Relaxed structures: Al0.75Ga0.25As/In0.375Al0.25Ga0.375As0.125P0.875 on AlAs(001)

Each layer is strained to the substrate's lattice, and an alloy is one quasirandom cell.

Bulk In0.375Al0.25Ga0.375As0.125P0.875, strained in its (001) plane (4 Al, 2 As, 6 Ga, 6 In and 14 P atoms), relaxed in r2SCAN+rVV10:
32
Lattice="8.0115 0 0 0 8.0115 0 0 0 11.2129" pbc="T T T"
Ga 0.03 4.001 0.629
Ga 3.978 4.006 0.643
In 0.036 0.008 0.652
Al 3.981 0.002 0.664
P 6.016 4.001 1.868
P 5.909 0.012 1.974
P 2 4.001 2.036
P 2.116 0.011 2.149
In 5.976 2.038 3.445
Al 2 5.981 3.41
In 6.016 5.982 3.41
Al 2.035 2.039 3.453
P 0.094 1.995 4.801
P 0.099 6.02 4.801
P 3.913 2.103 4.92
As 3.917 5.91 4.921
In 8.001 4.007 6.318
In 0.029 0.001 6.359
In 3.981 0.039 6.398
Ga 4.016 3.963 6.365
As 2.094 3.993 7.831
P 5.914 3.995 7.784
P 1.993 0 7.946
P 6.018 0.002 7.899
Al 2.021 1.988 9.212
Ga 5.978 2.031 9.172
Ga 2.028 6.011 9.204
Ga 5.971 5.972 9.164
P 0 2.106 10.439
P 0.001 5.91 10.445
P 3.996 1.998 10.544
P 3.995 6.013 10.548

A superlattice of the two layers (26 Al, 27 As, 13 Ga, 9 In and 21 P atoms), relaxed in r2SCAN:
96
Lattice="8.0115 0 0 0 8.0115 0 0 0 33.8019" pbc="T T T"
Al 0.046 0.003 0.662
Al 3.968 0.046 0.713
Al 0.043 4.003 0.668
Ga 3.96 3.959 0.752
As 1.993 0.008 2.148
As 6.024 0.009 2.058
As 6.029 3.997 2.076
As 1.976 3.997 2.171
Al 6.023 1.999 3.502
Al 1.998 6.014 3.548
Al 6.012 6.013 3.485
Al 1.987 1.998 3.564
As 4.02 2.002 4.927
As 4.021 6.01 4.925
As 7.994 6.01 4.936
As 7.995 2.002 4.956
Ga 4.014 0.001 6.348
Ga 4.014 4.005 6.348
Al 8.005 4.009 6.354
Al 8.005 8.009 6.354
As 2.002 -0.001 7.76
As 2.003 4.009 7.763
As 6.01 4.011 7.773
As 6.011 8.007 7.77
Al 2.004 2.003 9.174
Ga 6.009 2.002 9.178
Al 2.005 6.012 9.179
Al 6.007 6.011 9.186
As 0.002 2.002 10.599
As 4.007 1.991 10.588
As 4.009 6.024 10.588
As 8.01 6.013 10.598
Al 4.017 0 12.023
Al 8.005 0.001 12.022
Ga 4.015 4.008 11.978
Al 8.003 4.008 12.01
As 2.007 0.001 13.425
As 2.02 4.009 13.388
As 5.992 4.01 13.425
As 6.009 0 13.461
Al 2.028 2.023 14.81
Al 2.024 5.993 14.818
Al 5.985 2.021 14.862
Al 5.989 5.995 14.87
As 0.027 2.095 16.187
As 0.027 5.925 16.209
As 3.978 1.999 16.286
As 3.978 6.019 16.291
In 0.064 0.016 17.732
Al 3.963 0.005 17.727
Ga 0.046 3.998 17.7
Ga 3.97 4.007 17.707
P 6.018 3.998 18.926
P 5.909 0.016 19.023
P 2.005 4 19.118
P 2.127 0.014 19.241
Al 2.038 2.041 20.538
In 5.974 2.036 20.51
Al 2.001 5.98 20.493
In 6.014 5.986 20.468
P 0.091 1.994 21.876
P 0.093 6.02 21.873
P 3.919 2.104 21.996
As 3.922 5.909 21.994
In 0.029 0 23.436
Ga 4.019 3.963 23.44
In 8 4.007 23.393
In 3.982 0.037 23.473
As 2.096 3.992 24.907
P 5.912 3.994 24.86
P 1.995 0 25.025
P 6.017 0.001 24.977
Ga 5.974 2.031 26.249
Ga 5.967 5.969 26.24
Al 2.024 1.988 26.292
Ga 2.03 6.008 26.282
P 8.009 2.11 27.511
P 8.009 5.901 27.516
P 3.996 1.995 27.633
P 3.996 6.011 27.635
In 0.023 0.006 28.917
Ga 0.024 3.998 28.924
Ga 3.978 4.004 28.947
Al 3.983 8.01 28.97
P 6.016 3.999 30.18
P 5.922 0.006 30.275
P 1.992 3.998 30.335
P 2.088 0.006 30.42
Al 2.014 2.021 31.73
Al 1.979 5.989 31.693
In 6.032 5.98 31.724
In 5.993 2.031 31.753
P 0.107 2.007 33.155
P 3.897 2.021 33.186
P 0.112 6.004 33.158
As 3.899 5.99 33.193
